Relaxed structures from a DFT study of N on O's site in amorphous In-Ga oxide (In:Ga = 1:5)

They can include metastable forms and reference structures, such as a clean host or a free molecule. Learned potentials proposed many of the starting structures, and made any amorphous part.

A periodic cell (Ga60In12NO107, charge -1), relaxed in HSE06:
180
Lattice="13.1346 0 0 0 13.1346 0 0 0 13.1346" pbc="T T T"
O 6.585 9.594 0.108
O 9.443 1.801 0.189
Ga 0.529 6.55 0.418
Ga 2.157 9.447 0.531
O 1.004 12.644 0.471
Ga 10.418 7.56 0.68
O 9.329 9.069 0.727
O 11.622 10.938 0.715
O 7.707 4.553 0.863
O 8.678 11.565 1.03
O 4.528 7.352 1.119
Ga 3.125 2.117 1.206
Ga 0.074 3.394 1.171
O 1.796 7.727 1.198
O 6.842 0.714 1.305
In 6.327 3.011 1.436
O 0.183 5.195 1.62
O 3.464 0.371 1.817
Ga 10.125 2.156 1.81
In 5.476 9.084 1.807
Ga 5.182 12.819 1.794
O 4.324 3.261 1.944
O 1.509 2.512 1.985
O 9.991 6.281 1.954
Ga 1.958 12.417 1.991
O 11.82 2.69 2.094
O 2.238 10.548 2.093
O 11.615 8.234 2.185
Ga 8.206 12.884 2.191
Ga 8.7 5.067 2.3
Ga 8.579 10.14 2.271
Ga 11.688 10.064 2.36
O 5.32 11.068 2.386
Ga 3.171 7.22 2.514
O 7.375 8.816 2.771
O 9.589 0.723 2.921
O 9.485 3.546 2.902
O 2.667 5.51 2.991
O 10.126 10.45 3.29
Ga 10.864 7.135 3.43
O 4.378 8.367 3.44
O 1.315 0.073 3.519
O 6.686 3.035 3.519
Ga 3.836 4.152 3.538
O 12.958 10.48 3.512
O 7.791 11.595 3.493
O 5.567 0.17 3.639
Ga 1.477 9.81 3.646
In 0.722 5.393 3.728
O 7.744 5.835 3.67
Ga 1.326 1.996 3.788
O 1.776 8.001 3.902
In 11.165 3.776 4.131
O 11.837 5.781 4.117
Ga 7.89 7.65 4.122
Ga 6.051 11.56 4.082
O 0.155 3.403 4.344
O 2.933 2.773 4.387
O 4.979 5.178 4.435
O 9.641 8.019 4.415
Ga 6.648 4.598 4.543
Ga 9.868 0.672 4.802
In 6.285 1.495 5.055
O 11.226 1.869 5.114
Ga 10.016 10.366 5.131
Ga 5.002 8.627 5.154
O 5.071 10.511 5.282
O 1.813 10.673 5.262
Ga 1.506 12.574 5.29
O 8.361 1.559 5.479
O 6.677 7.888 5.462
O 1.163 1.372 5.665
O 1.242 5.899 5.682
Ga 2.079 7.52 5.686
O 9.805 12.201 5.669
O 9.902 4.377 5.819
O 3.26 13.116 5.898
O 11.539 9.553 5.961
Ga 3.139 1.976 6.102
Ga 12.778 2.336 6.139
O 6.339 12.601 6.099
O 3.814 7.715 6.177
O 13.041 12.052 6.204
O 4.916 2.419 6.282
O 7.194 4.11 6.267
O 8.599 9.943 6.288
Ga 0.196 10.175 6.349
Ga 8.753 3.086 6.449
Ga 4.587 11.97 6.449
O 1.125 8.561 6.848
O 12.411 3.936 7.031
O 9.351 7.189 6.962
In 8.105 11.857 6.987
Ga 10.876 8.236 7.056
Ga 0.228 5.534 7.188
Ga 10.28 5.583 7.153
O 11.843 6.647 7.178
O 3.87 5.216 7.443
In 7.615 8.3 7.367
O 2.321 2.811 7.623
In 5.637 4.049 7.693
O 12.451 1.447 7.774
Ga 12.795 12.793 7.841
Ga 4.376 7.007 7.872
O 5.605 8.628 7.91
O 9.473 2.397 7.992
O 4.325 11.332 8.139
O 6.654 1.863 8.261
O 0.119 10.203 8.303
O 5.982 6.12 8.495
O 1.302 5.52 8.602
O 10.473 9.211 8.627
O 1.343 12.846 8.553
Ga 2.882 4.318 8.722
Ga 1.528 8.874 8.702
O 7.351 10.581 8.735
O 3.621 0.658 8.773
Ga 1.941 1.467 8.82
In 11.429 2.997 8.768
O 10.16 4.845 8.821
O 8.575 12.824 8.769
Ga 5.552 10.154 8.873
O 11.477 12.151 8.949
Ga 8.248 1.489 9.01
O 2.991 7.624 8.961
Ga 5.103 1.628 9.256
Ga 11.765 10.361 9.315
Ga 2.868 12.002 9.306
O 8.134 7.55 9.362
N 4.712 3.445 9.552
O 2.474 10.171 9.729
Ga 9.629 8.319 10.044
Ga 6.796 6.499 10.056
O 0.66 7.939 10.105
Ga 8.215 11.537 10.115
O 1.109 2.184 10.246
O 12.317 4.252 10.241
Ga 1.942 6.502 10.345
Ga 10.893 5.365 10.437
O 10.966 1.74 10.498
O 2.482 4.662 10.523
Ga 11.159 13.068 10.532
O 10.972 7.181 10.572
O 5.091 10.094 10.638
O 5.416 0.635 10.767
O 8.26 1.774 10.834
O 7.126 4.886 10.934
Ga 3.431 9.285 11.045
Ga 0.817 3.998 11.115
O 11.612 9.865 11.074
O 9.76 12.056 11.103
O 2.597 12.619 11.064
O 8.747 9.493 11.205
Ga 5.399 3.892 11.277
Ga 12.517 8.266 11.363
O 3.216 7.507 11.513
O 12.627 12.69 11.549
O 6.231 7.433 11.596
O 7.169 11.874 11.567
Ga 9.749 2.489 11.672
O 9.853 4.362 11.729
Ga 3.994 0.308 11.86
In 1.075 0.95 11.941
O 0.819 5.852 11.903
In 6.992 0.763 12.186
Ga 5.709 10.865 12.226
Ga 8.261 5.168 12.34
Ga 7.712 8.404 12.386
O 4.714 5.007 12.499
Ga 4.619 6.77 12.5
O 0.766 9.743 12.522
O 3.033 1.712 12.577
O 6.055 2.608 12.568
O 0.342 2.91 12.593
O 8.846 6.911 12.596
In 9.904 10.726 12.655
O 3.705 9.885 12.803
Ga 13.068 11.355 12.767
O 12.076 7.43 12.95
O 5.031 12.414 13.033
